Relaxed surfaces of Ni2MnPt3 (P-3m1)

Miller indices refer to the conventional cell with roughly a = 5.4 Å, c = 6.5 Å. A slab's termination, or an adsorbate's site, needn't be the most stable one. Unless it was free, the lattice is the bulk crystal's, which may come from another functional.

A (0001) slab with O added as an adsorbate (Mn4Ni8OPt12, net moment 1.5 μB), relaxed in r2SCAN with the first 16 atoms held:
25
Lattice="5.43 0 0 -2.715 4.7025 0 0 0 25.1265" pbc="T T F"
Mn 2.715 1.567 5.888
Pt 0 1.566 6.026
Pt -1.359 3.92 6.026
Pt 1.359 3.92 6.026
Ni 0 0 8.053
Ni 2.715 0.012 8.065
Ni 1.368 2.345 8.065
Ni 4.062 2.345 8.065
Pt 1.357 0.784 10.115
Pt 4.073 0.784 10.115
Pt 2.715 3.135 10.115
Mn 0 3.135 10.22
Mn 2.715 1.567 12.407
Pt 0 1.567 12.511
Pt -1.358 3.919 12.511
Pt 1.358 3.919 12.511
Ni 0 0 14.554
Ni -1.339 2.362 14.566
Ni 1.339 2.362 14.566
Ni 0 4.68 14.566
Pt 1.356 0.783 16.569
Pt 4.073 0.783 16.569
Pt 2.715 3.136 16.57
Mn 0 3.135 16.836
O 0 3.139 18.444
